Relaxed structures: Fm-3m CaF2(110) on R-3 Y6WO12(10-11)

4 cells of CaF2(110) on 2 of Y6WO12(10-11), with [1-12] along [1-10-1]; the film is strained by +1.4% and −3.6% in the plane and +1.1% along its normal. The learned potential PET-MAD placed the film on the substrate, for up to three pairs of terminations. DFT then relaxed up to 6 Å on each side of the interface, with the rest of the substrate held and the rest of the film rigid, and the same atoms of each slab alone.

The interface (40 Ca, 80 F, 72 O, 6 W and 36 Y atoms), relaxed in r2SCAN+rVV10:
234
Lattice="6.4185 0 0 -1.9337 12.6905 0 0 0 51.2" pbc="T T F"
O 5.461 5.698 6.847
O 4.495 12.043 6.847
O 3.87 2.606 7.124
O 2.904 8.952 7.124
Y 4.643 0.213 7.225
Y 3.676 6.558 7.225
O 2.632 4.826 8.247
O 1.666 11.171 8.247
O 2.247 1.038 8.258
W 2.546 2.84 8.32
O 1.28 7.383 8.258
W 1.58 9.185 8.32
O 0.691 3.163 8.457
O -0.276 9.508 8.457
Y 0.167 5.489 8.668
Y -0.8 11.834 8.668
O 5.541 0.441 9.109
O 4.575 6.786 9.109
O 3.304 2.874 9.993
O 2.337 9.22 9.993
Y 5.649 2.377 10.095
Y 4.682 8.722 10.095
O 5.543 4.525 10.547
Y 3.497 5.376 10.495
O 4.576 10.87 10.547
Y 2.53 11.722 10.495
O 1.397 6.01 10.762
O 0.43 12.355 10.762
O 4.669 0.988 11.639
O 3.702 7.333 11.639
O 0.583 2.51 11.791
O -0.384 8.855 11.791
Y 2.553 1.578 11.905
Y 1.586 7.923 11.905
Y 0.579 4.65 12.368
Y -0.388 10.995 12.368
O 2.956 4.229 12.481
O 1.989 10.574 12.481
O 1.274 0.291 13.224
O 0.307 6.636 13.224
Y 5.769 1.464 13.433
Y 4.802 7.81 13.433
O 5.376 3.809 13.868
O 4.409 10.154 13.868
O 3.3 2.182 14.128
O 2.334 8.527 14.128
W 3.518 4.095 14.327
W 2.551 10.44 14.327
O 3.735 6.007 14.527
O 2.769 12.352 14.527
O 1.66 4.38 14.787
O 0.693 10.726 14.787
Y 2.234 0.38 15.222
Y 1.267 6.725 15.222
O 0.31 1.553 15.431
O -0.657 7.899 15.431
O 4.08 3.96 16.174
O 3.113 10.306 16.174
Y 0.039 3.539 16.286
Y -0.928 9.884 16.286
Y 5.477 0.178 16.757
Y 4.51 6.523 16.757
O 0.095 5.676 16.878
O -0.872 12.021 16.878
O 3.373 0.828 17.024
O 2.406 7.173 17.024
O 5.596 2.142 17.875
O 4.63 8.487 17.875
O 1.489 3.639 18.021
O 0.522 9.984 18.021
Y 3.493 2.792 18.142
Y 2.526 9.137 18.142
Y 1.546 5.776 18.613
Y 0.579 12.121 18.613
O 3.923 5.354 18.725
O 2.956 11.7 18.725
O 2.241 1.416 19.469
O 1.274 7.761 19.469
Y 0.321 2.568 19.691
Y -0.66 8.953 19.686
O -1.06 11.309 20.032
O -0.079 4.922 20.057
O 3.308 9.649 20.346
O 4.257 3.304 20.376
W 4.495 5.227 20.53
W 3.549 11.563 20.571
O 5.663 0.782 20.849
O 4.69 7.126 20.788
O 2.649 5.498 21.042
O 1.692 11.844 21.095
Y 2.22 7.89 21.449
Y 3.214 1.497 21.501
O 1.289 2.654 21.711
O 0.303 9.046 21.667
O 5.138 5.053 22.35
O 4.19 11.317 22.381
Y 1.038 4.657 22.527
Y 0.15 10.946 22.668
Y 0.03 1.337 23.118
O 1.06 6.821 23.079
Y -0.983 7.637 23.068
O 2.06 0.423 23.224
O 3.293 8.476 23.285
O 4.298 2.005 23.371
O 0.118 3.319 24.195
O -0.714 9.524 24.242
Y 4.506 4.225 24.262
O 2.422 4.819 24.263
Y 3.654 10.382 24.38
O 1.563 11.024 24.421
O 4.598 6.43 24.723
Y 2.531 6.98 24.75
Y 3.593 0.479 24.842
O 3.845 12.663 24.852
F 3.124 2.658 25.892
Ca 1.216 4.077 25.931
F 2.529 8.846 26.135
Ca 0.414 9.806 26.132
F 0.996 6.45 26.371
F 5.372 4.59 26.513
F 4.587 10.364 26.617
F 0.399 12.093 26.665
Ca -1.76 12.575 26.936
F 4.487 0.629 27.118
F 0.414 2.188 27.084
Ca 4.674 2.78 27.416
F 1.696 4.688 28.222
Ca -0.476 6.186 28.171
F -0.575 8.466 28.213
Ca 3.633 9.146 28.454
F 1.465 10.036 28.52
F 3.772 6.83 28.679
F 3.652 11.528 28.797
Ca 1.481 12.286 28.843
F 1.286 0.436 28.934
F 3.422 2.051 29.029
Ca 1.296 2.722 29.104
F 5.697 3.778 29.069
F 0.4 6.748 30.289
Ca 2.595 6.05 30.548
Ca 0.407 9.105 30.525
F 2.544 8.383 30.596
F 4.689 9.85 30.581
F 4.486 0.4 30.734
F 0.448 11.431 30.714
Ca -1.729 12.22 30.746
F 0.205 1.926 30.848
F 2.366 3.692 30.791
F 4.59 5.18 30.849
Ca 4.537 2.891 30.86
F 1.298 0.426 32.648
F 3.511 1.987 32.648
Ca 1.36 2.792 32.648
F 5.628 3.598 32.648
F 1.423 5.16 32.648
Ca -0.728 5.965 32.648
F 3.54 6.771 32.648
F -0.665 8.332 32.648
Ca 3.602 9.137 32.648
F 1.452 9.944 32.648
F 3.666 11.505 32.648
Ca 1.514 12.31 32.648
F 4.507 0.426 34.589
F 0.302 1.987 34.589
Ca 4.569 2.792 34.589
F 2.419 3.598 34.589
F 4.633 5.16 34.589
Ca 2.481 5.965 34.589
F 0.331 6.771 34.589
F 2.544 8.332 34.589
Ca 0.393 9.137 34.589
F 4.661 9.944 34.589
F 0.456 11.505 34.589
Ca -1.695 12.31 34.589
F 1.298 0.426 36.53
F 3.511 1.987 36.53
Ca 1.36 2.792 36.53
F 5.628 3.598 36.53
F 1.423 5.16 36.53
Ca -0.728 5.965 36.53
F 3.54 6.771 36.53
F -0.665 8.332 36.53
Ca 3.602 9.137 36.53
F 1.452 9.944 36.53
F 3.666 11.505 36.53
Ca 1.514 12.31 36.53
F 4.507 0.426 38.471
F 0.302 1.987 38.471
Ca 4.569 2.792 38.47
F 2.419 3.598 38.471
F 4.633 5.16 38.471
Ca 2.481 5.965 38.47
F 0.331 6.771 38.471
F 2.544 8.332 38.471
Ca 0.393 9.137 38.47
F 4.661 9.944 38.471
F 0.456 11.505 38.471
Ca -1.695 12.31 38.47
F 1.297 0.425 40.421
F 3.515 1.987 40.421
Ca 1.36 2.791 40.39
F 5.627 3.597 40.421
F 1.427 5.16 40.421
Ca -0.728 5.964 40.39
F 3.539 6.77 40.421
F -0.661 8.332 40.421
Ca 3.602 9.136 40.39
F 1.451 9.943 40.421
F 3.669 11.505 40.421
Ca 1.514 12.309 40.39
F 4.515 0.423 42.327
F 0.294 1.983 42.329
F 2.427 3.595 42.327
F 4.625 5.156 42.329
F 0.339 6.768 42.327
F 2.536 8.328 42.329
F 4.669 9.941 42.327
F 0.448 11.501 42.329
Ca 4.568 2.789 42.428
Ca 2.481 5.961 42.428
Ca 0.392 9.134 42.428
Ca -1.696 12.306 42.428
Ca 1.361 2.788 44.13
Ca -0.728 5.96 44.13
Ca 3.603 9.133 44.13
Ca 1.515 12.305 44.13
F 1.344 0.473 44.315
F 3.469 1.932 44.307
F 5.674 3.646 44.315
F 1.381 5.105 44.307
F 3.586 6.819 44.315
F -0.707 8.277 44.307
F 1.498 9.991 44.315
F 3.624 11.45 44.307

The strained slab of Fm-3m CaF2(110) alone (40 Ca and 80 F atoms), relaxed in r2SCAN+rVV10:
120
Lattice="6.4185 0 0 -1.9337 12.6905 0 0 0 30.72" pbc="T T F"
F 4.569 0.494 6.631
F 0.281 1.958 6.632
F 2.481 3.667 6.631
F 4.612 5.131 6.632
F 0.393 6.839 6.631
F 2.524 8.304 6.632
F 4.724 10.012 6.631
F 0.436 11.476 6.632
Ca 4.59 2.812 6.795
Ca 2.502 5.985 6.795
Ca 0.414 9.158 6.795
Ca -1.674 12.33 6.795
Ca 1.381 2.813 8.505
Ca -0.707 5.985 8.505
Ca 3.623 9.158 8.505
Ca 1.535 12.33 8.505
F 1.327 0.446 8.601
F 3.523 2.007 8.601
F 5.658 3.619 8.601
F 1.435 5.18 8.601
F 3.57 6.791 8.601
F -0.653 8.352 8.601
F 1.482 9.964 8.601
F 3.677 11.525 8.601
F 4.527 0.446 10.505
F 0.322 2.009 10.505
Ca 4.59 2.814 10.537
F 2.439 3.619 10.505
F 4.652 5.181 10.505
Ca 2.502 5.986 10.537
F 0.351 6.792 10.505
F 2.564 8.354 10.505
Ca 0.414 9.159 10.537
F 4.682 9.964 10.505
F 0.476 11.526 10.505
Ca -1.674 12.332 10.537
F 1.318 0.448 12.448
F 3.531 2.009 12.449
Ca 1.38 2.814 12.448
F 5.648 3.62 12.448
F 1.443 5.182 12.449
Ca -0.708 5.987 12.448
F 3.56 6.793 12.448
F -0.645 8.355 12.449
Ca 3.622 9.16 12.448
F 1.472 9.966 12.448
F 3.686 11.527 12.449
Ca 1.534 12.332 12.448
F 4.527 0.448 14.389
F 0.322 2.009 14.389
Ca 4.589 2.814 14.389
F 2.439 3.62 14.389
F 4.653 5.182 14.389
Ca 2.501 5.987 14.389
F 0.351 6.793 14.389
F 2.564 8.355 14.389
Ca 0.413 9.16 14.389
F 4.681 9.966 14.389
F 0.476 11.527 14.389
Ca -1.675 12.332 14.389
F 1.318 0.448 16.33
F 3.531 2.009 16.33
Ca 1.38 2.814 16.33
F 5.648 3.62 16.33
F 1.443 5.182 16.33
Ca -0.708 5.987 16.33
F 3.56 6.793 16.33
F -0.645 8.355 16.33
Ca 3.622 9.16 16.33
F 1.472 9.966 16.33
F 3.686 11.527 16.33
Ca 1.534 12.332 16.33
F 4.527 0.448 18.271
F 0.322 2.009 18.271
Ca 4.589 2.814 18.271
F 2.439 3.62 18.271
F 4.653 5.182 18.271
Ca 2.501 5.987 18.271
F 0.351 6.793 18.271
F 2.564 8.355 18.271
Ca 0.413 9.16 18.271
F 4.681 9.966 18.271
F 0.476 11.527 18.271
Ca -1.675 12.332 18.271
F 1.317 0.447 20.222
F 3.535 2.009 20.222
Ca 1.38 2.813 20.19
F 5.647 3.619 20.222
F 1.447 5.182 20.222
Ca -0.708 5.986 20.19
F 3.559 6.792 20.222
F -0.641 8.354 20.222
Ca 3.622 9.159 20.19
F 1.471 9.965 20.222
F 3.69 11.527 20.222
Ca 1.534 12.331 20.19
F 4.535 0.445 22.128
F 0.314 2.005 22.13
F 2.447 3.617 22.128
F 4.645 5.178 22.13
F 0.359 6.79 22.128
F 2.557 8.35 22.13
F 4.689 9.963 22.128
F 0.469 11.523 22.13
Ca 4.589 2.811 22.228
Ca 2.501 5.983 22.228
Ca 0.412 9.156 22.228
Ca -1.675 12.329 22.228
Ca 1.381 2.81 23.93
Ca -0.707 5.982 23.93
Ca 3.623 9.155 23.93
Ca 1.535 12.327 23.93
F 1.364 0.495 24.115
F 3.489 1.954 24.107
F 5.694 3.668 24.115
F 1.401 5.127 24.107
F 3.606 6.841 24.115
F -0.687 8.3 24.107
F 1.518 10.013 24.115
F 3.644 11.472 24.107

The interface (40 Ca, 80 F, 72 O, 6 W and 36 Y atoms), relaxed in r2SCAN+rVV10:
234
Lattice="6.4185 0 0 -1.9337 12.6905 0 0 0 51.2" pbc="T T F"
O 4.346 0.908 6.885
O 3.379 7.253 6.885
O 0.567 2.704 7.001
O -0.4 9.049 7.001
Y 2.611 1.9 7.271
Y 1.644 8.245 7.271
O 3.005 4.144 7.749
O 2.038 10.489 7.749
Y 0.796 4.567 7.918
Y -0.17 10.912 7.918
O 1.367 0.31 8.196
O 0.4 6.656 8.196
Y 5.761 1.414 8.342
Y 4.794 7.759 8.342
O 5.439 3.817 9.112
O 4.472 10.162 9.112
O 3.285 2.219 9.433
O 2.318 8.564 9.433
W 3.622 4.142 9.538
W 2.655 10.488 9.538
O 3.789 6.002 9.715
O 2.822 12.347 9.715
O 1.663 4.468 9.985
O 0.696 10.813 9.985
Y 2.201 0.444 10.418
Y 1.234 6.79 10.418
O 0.281 1.538 10.51
O -0.686 7.883 10.51
Y 0.053 3.515 11.448
O 4.097 3.985 11.396
Y -0.914 9.86 11.448
O 3.13 10.331 11.396
Y 5.477 0.178 11.926
Y 4.51 6.523 11.926
O 0.095 5.676 12.047
O -0.872 12.021 12.047
O 3.373 0.828 12.193
O 2.406 7.173 12.193
O 5.596 2.142 13.044
O 4.63 8.487 13.044
O 1.489 3.639 13.19
O 0.522 9.984 13.19
Y 3.493 2.792 13.311
Y 2.526 9.137 13.311
Y 1.546 5.776 13.782
Y 0.579 12.121 13.782
O 3.923 5.354 13.894
O 2.956 11.7 13.894
O 2.241 1.416 14.637
O 1.274 7.761 14.637
Y 0.317 2.59 14.847
Y -0.649 8.935 14.847
O -0.076 4.934 15.281
O -1.043 11.28 15.281
O 4.267 3.307 15.541
O 3.3 9.653 15.541
W 4.485 5.22 15.741
W 3.518 11.565 15.741
O 5.669 0.787 15.94
O 4.702 7.132 15.94
O 2.627 5.505 16.201
O 1.66 11.851 16.201
Y 3.2 1.505 16.635
Y 2.234 7.85 16.635
O 1.277 2.679 16.844
O 0.31 9.024 16.844
O 5.047 5.086 17.588
O 4.08 11.431 17.588
Y 1.006 4.664 17.7
Y 0.039 11.01 17.7
Y 0.025 1.303 18.171
Y -0.942 7.648 18.171
O 2.029 0.456 18.292
O 1.062 6.801 18.292
O 4.34 1.953 18.438
O 3.373 8.298 18.438
O 0.145 3.267 19.289
O -0.822 9.612 19.289
O 2.438 4.739 19.426
O 1.493 11.102 19.47
Y 4.459 3.95 19.566
Y 3.5 10.24 19.566
Y 3.45 0.578 20.017
O 4.855 6.356 20.047
Y 2.545 6.886 20.009
O 5.832 0.146 20.131
O 3.183 2.546 20.945
O 2.308 8.87 20.962
Y 1.251 3.691 21.072
Y 0.396 9.97 21.119
O 0.905 6.011 21.462
O -0.132 12.38 21.543
O 5.217 4.415 21.755
O 4.205 10.823 21.834
O -0.814 8.203 21.871
W 6.301 0.007 21.975
W 5.442 6.347 21.956
O 0.086 1.948 22.134
O 4.462 0.305 22.412
O 3.58 6.598 22.358
Y 4.135 2.735 22.941
Y 3.46 8.942 22.97
O 2.083 3.785 23.195
O 1.327 10.169 23.255
Y 1.831 5.925 23.604
Y 0.76 12.263 23.647
O -0.387 6.256 23.727
O 0.474 0.038 23.806
Y 0.776 2.305 24.327
O 2.883 1.556 24.477
O 2.3 7.811 24.541
O 4.867 9.103 24.598
O 5.29 3.293 24.806
Y 0.515 9.021 24.987
F 1.837 5.033 25.605
F 0.761 11.264 25.694
Ca 3.47 2.863 26.206
Ca 3.944 8.048 26.31
F 1.074 2.771 26.532
Ca -0.142 4.943 26.49
F -0.186 7.402 26.618
F 4.107 5.329 26.719
F 4.693 1.014 26.833
F 1.969 9.168 26.818
Ca 2.581 11.455 27.007
F 4.457 10.374 27.076
F 3.398 2.794 28.544
F 5.61 4.134 28.599
F 1.224 5.76 28.554
F 3.424 7.396 28.582
Ca 5.617 1.797 28.744
Ca 1.203 8.084 28.693
F 1.329 10.756 28.719
F 1.256 0.882 28.751
Ca 3.385 5.079 28.803
Ca -0.842 11.265 28.841
F -0.749 9.002 28.945
F 3.513 12.187 28.898
F 4.406 1.076 30.632
Ca 2.276 1.803 30.578
F 2.325 4.192 30.64
Ca 0.178 4.966 30.619
F 4.446 5.801 30.641
Ca 4.484 8.17 30.642
F 2.299 8.947 30.593
F 0.142 2.635 30.662
F 0.24 7.266 30.665
F 4.5 10.51 30.734
Ca 2.377 11.338 30.707
F 0.255 12.132 30.741
F 1.188 1.001 32.594
Ca 5.455 1.806 32.594
F 3.305 2.612 32.594
F 5.519 4.174 32.594
Ca 3.367 4.979 32.594
F 1.217 5.785 32.594
F 3.431 7.346 32.594
Ca 1.279 8.151 32.594
F -0.871 8.957 32.594
F 1.343 10.519 32.594
Ca -0.809 11.324 32.594
F 3.46 12.13 32.594
F 4.398 1.001 34.535
Ca 2.246 1.806 34.535
F 0.096 2.612 34.535
F 2.31 4.174 34.535
Ca 0.158 4.979 34.535
F 4.426 5.785 34.535
F 0.222 7.346 34.535
Ca 4.488 8.151 34.535
F 2.338 8.957 34.535
F 4.552 10.519 34.535
Ca 2.4 11.324 34.535
F 0.25 12.13 34.535
F 1.188 1.001 36.476
Ca 5.455 1.806 36.476
F 3.305 2.612 36.476
F 5.519 4.174 36.476
Ca 3.367 4.979 36.476
F 1.217 5.785 36.476
F 3.431 7.346 36.476
Ca 1.279 8.151 36.476
F -0.871 8.957 36.476
F 1.343 10.519 36.476
Ca -0.809 11.324 36.476
F 3.46 12.13 36.476
F 4.398 1.001 38.417
Ca 2.246 1.806 38.417
F 0.096 2.612 38.417
F 2.31 4.174 38.417
Ca 0.158 4.979 38.417
F 4.426 5.785 38.417
F 0.222 7.346 38.417
Ca 4.488 8.151 38.417
F 2.338 8.957 38.417
F 4.552 10.519 38.417
Ca 2.4 11.324 38.417
F 0.25 12.13 38.417
Ca 5.456 1.805 40.336
Ca 3.368 4.978 40.336
Ca 1.28 8.15 40.336
Ca -0.808 11.323 40.336
F 1.192 1.001 40.368
F 3.304 2.611 40.368
F 5.523 4.174 40.368
F 1.216 5.784 40.368
F 3.435 7.346 40.368
F -0.872 8.957 40.368
F 1.347 10.519 40.368
F 3.459 12.129 40.368
F 4.39 0.997 42.276
F 0.104 2.609 42.274
F 2.302 4.17 42.276
F 4.434 5.782 42.274
F 0.214 7.342 42.276
F 2.346 8.955 42.274
F 4.544 10.515 42.276
F 0.258 12.127 42.274
Ca 2.246 1.802 42.374
Ca 0.158 4.975 42.374
Ca 4.488 8.148 42.374
Ca 2.4 11.32 42.374
Ca 5.456 1.802 44.076
Ca 3.368 4.974 44.076
Ca 1.28 8.147 44.076
Ca -0.808 11.319 44.076
F 1.146 0.946 44.253
F 3.351 2.66 44.261
F 5.477 4.119 44.253
F 1.263 5.833 44.261
F 3.389 7.292 44.253
F -0.825 9.005 44.261
F 1.301 10.464 44.253
F 3.506 12.178 44.261

The interface (40 Ca, 80 F, 72 O, 6 W and 36 Y atoms), relaxed in r2SCAN+rVV10:
234
Lattice="6.4185 0 0 -1.9337 12.6905 0 0 0 51.2" pbc="T T F"
O 3.315 2.957 6.874
O 2.348 9.302 6.874
Y 5.414 2.535 6.999
Y 4.447 8.88 6.999
O 5.459 4.581 7.451
Y 3.364 5.119 7.499
O 4.492 10.927 7.451
Y 2.397 11.464 7.499
O 1.437 6.046 7.585
O 0.47 12.392 7.585
O 4.743 0.945 8.326
O 3.776 7.29 8.326
Y 2.533 1.624 8.58
O 0.517 2.553 8.574
Y 1.567 7.969 8.58
O -0.449 8.898 8.574
Y 0.474 4.734 9.106
Y -0.493 11.079 9.106
O 2.845 4.269 9.394
O 1.878 10.614 9.394
O 1.267 0.323 10.063
O 0.3 6.669 10.063
Y 5.773 1.453 10.267
Y 4.806 7.798 10.267
O 5.351 3.812 10.692
O 4.385 10.157 10.692
O 3.323 2.181 10.934
O 2.356 8.526 10.934
W 3.497 4.072 11.205
W 2.53 10.417 11.205
O 3.741 6.007 11.372
O 2.774 12.352 11.372
O 1.683 4.374 11.727
O 0.716 10.72 11.727
Y 2.234 0.38 12.067
Y 1.267 6.725 12.067
O 0.31 1.553 12.276
O -0.657 7.899 12.276
O 4.08 3.96 13.019
O 3.113 10.306 13.019
Y 0.039 3.539 13.131
Y -0.928 9.884 13.131
Y 5.477 0.178 13.602
Y 4.51 6.523 13.602
O 0.095 5.676 13.723
O -0.872 12.021 13.723
O 3.373 0.828 13.869
O 2.406 7.173 13.869
O 5.596 2.142 14.72
O 4.63 8.487 14.72
O 1.489 3.639 14.866
O 0.522 9.984 14.866
Y 3.493 2.792 14.987
Y 2.526 9.137 14.987
Y 1.546 5.776 15.458
Y 0.579 12.121 15.458
O 3.923 5.354 15.57
O 2.956 11.7 15.57
O 2.241 1.416 16.314
O 1.274 7.761 16.314
Y 0.317 2.59 16.523
Y -0.649 8.935 16.523
O -0.076 4.934 16.957
O -1.043 11.28 16.957
O 4.267 3.307 17.218
O 3.3 9.653 17.218
W 4.485 5.22 17.417
W 3.518 11.565 17.417
O 5.669 0.787 17.617
O 4.702 7.132 17.617
O 2.627 5.505 17.877
O 1.66 11.851 17.877
Y 3.2 1.505 18.311
Y 2.234 7.85 18.311
O 1.277 2.679 18.521
O 0.31 9.024 18.521
O 5.047 5.086 19.264
O 4.08 11.431 19.264
Y 1.006 4.664 19.376
Y 0.039 11.01 19.376
Y 0.01 1.366 19.824
O 1.044 6.791 19.933
Y -0.938 7.684 19.862
O 1.981 0.483 19.952
O 4.313 1.982 20.079
O 3.358 8.281 20.136
O 0.213 3.258 21.043
O -0.824 9.617 20.994
Y 4.514 3.914 21.14
O 2.499 4.726 21.135
Y 3.442 10.246 21.215
O 1.443 11.201 21.154
O 5.64 0.147 21.741
Y 3.343 0.643 21.66
O 4.843 6.284 21.727
Y 2.429 6.895 21.753
O 2.15 8.947 22.548
O 3.623 2.605 22.685
Y 1.547 3.718 23.014
O 0.72 5.941 22.972
Y 0.269 10.167 22.969
O -0.117 12.573 23.229
O 4.356 10.822 23.344
W -0.014 0.123 23.404
O 0.159 1.967 23.545
W 5.365 6.468 23.516
O 3.563 6.877 23.843
O -0.591 8.146 23.991
O 5.347 4.915 24.542
Y 3.066 9.205 24.508
O 5.132 0.216 24.679
O 1.457 10.494 24.724
Y 4.465 2.677 24.784
O 2.451 3.235 24.924
F 2.325 8.267 26.367
F 3.96 10.316 26.393
F 5.947 2.934 26.543
Ca 1.926 11.799 26.467
F 3.879 1.469 26.657
F -0.239 12.559 26.684
Ca 1.736 2.216 26.81
Ca -0.21 5.271 26.915
F -0.094 7.512 26.88
F 4.11 5.987 27.025
Ca 4.312 8.174 27.204
F 1.704 4.369 27.26
F 1.076 10.727 28.417
F 3.131 12.387 28.491
Ca -1.116 11.636 28.58
F 0.773 1.316 28.737
Ca 5.069 2.056 28.721
Ca 1.003 8.395 28.676
F 2.979 2.808 28.808
F 5.214 4.361 28.786
Ca 3.009 5.197 28.818
F -1.137 9.311 28.82
F 0.869 6.128 28.882
F 3.106 7.621 28.942
F 4.077 1.207 30.65
F 1.993 9.284 30.649
F 4.213 10.847 30.63
Ca 2.081 11.585 30.587
F -0.064 12.351 30.556
Ca 1.9 2.054 30.677
F -0.251 2.849 30.694
F 1.962 4.404 30.725
Ca -0.172 5.239 30.701
F 4.118 6.043 30.717
F -0.119 7.661 30.694
Ca 4.174 8.461 30.754
F 0.862 1.27 32.607
Ca 5.129 2.075 32.607
F 2.979 2.881 32.607
F 5.192 4.443 32.607
Ca 3.041 5.247 32.607
F 0.891 6.054 32.607
F 3.104 7.615 32.607
Ca 0.953 8.42 32.607
F -1.197 9.226 32.607
F 1.016 10.788 32.607
Ca -1.135 11.593 32.607
F 3.133 12.399 32.607
F 4.071 1.27 34.548
Ca 1.919 2.075 34.548
F -0.231 2.881 34.548
F 1.983 4.443 34.548
Ca -0.169 5.247 34.548
F 4.1 6.054 34.548
F -0.105 7.615 34.548
Ca 4.162 8.42 34.548
F 2.012 9.226 34.548
F 4.226 10.788 34.548
Ca 2.074 11.593 34.548
F -0.076 12.399 34.548
F 0.862 1.27 36.489
Ca 5.129 2.075 36.489
F 2.979 2.881 36.489
F 5.192 4.443 36.489
Ca 3.041 5.247 36.489
F 0.891 6.054 36.489
F 3.104 7.615 36.489
Ca 0.953 8.42 36.489
F -1.197 9.226 36.489
F 1.016 10.788 36.489
Ca -1.135 11.593 36.489
F 3.133 12.399 36.489
F 4.071 1.27 38.429
Ca 1.919 2.075 38.429
F -0.231 2.881 38.429
F 1.983 4.443 38.429
Ca -0.169 5.247 38.429
F 4.1 6.054 38.429
F -0.105 7.615 38.429
Ca 4.162 8.42 38.429
F 2.012 9.226 38.429
F 4.226 10.788 38.429
Ca 2.074 11.593 38.429
F -0.076 12.399 38.429
Ca 5.129 2.074 40.349
Ca 3.041 5.247 40.349
Ca 0.953 8.419 40.349
Ca -1.135 11.592 40.349
F 0.866 1.27 40.38
F 2.978 2.88 40.38
F 5.196 4.442 40.38
F 0.89 6.053 40.38
F 3.108 7.615 40.38
F -1.198 9.225 40.38
F 1.02 10.788 40.38
F 3.132 12.398 40.38
F 4.063 1.266 42.288
F -0.222 2.878 42.286
F 1.975 4.438 42.288
F 4.108 6.051 42.286
F -0.113 7.611 42.288
F 2.02 9.223 42.286
F 4.218 10.784 42.288
F -0.068 12.396 42.286
Ca 1.919 2.071 42.387
Ca -0.169 5.244 42.387
Ca 4.162 8.417 42.387
Ca 2.073 11.589 42.387
Ca 5.13 2.07 44.088
Ca 3.042 5.243 44.088
Ca 0.954 8.415 44.088
Ca -1.134 11.588 44.088
F 0.82 1.215 44.266
F 3.025 2.929 44.274
F 5.15 4.388 44.266
F 0.937 6.101 44.274
F 3.062 7.56 44.266
F -1.151 9.274 44.274
F 0.974 10.733 44.266
F 3.179 12.447 44.274
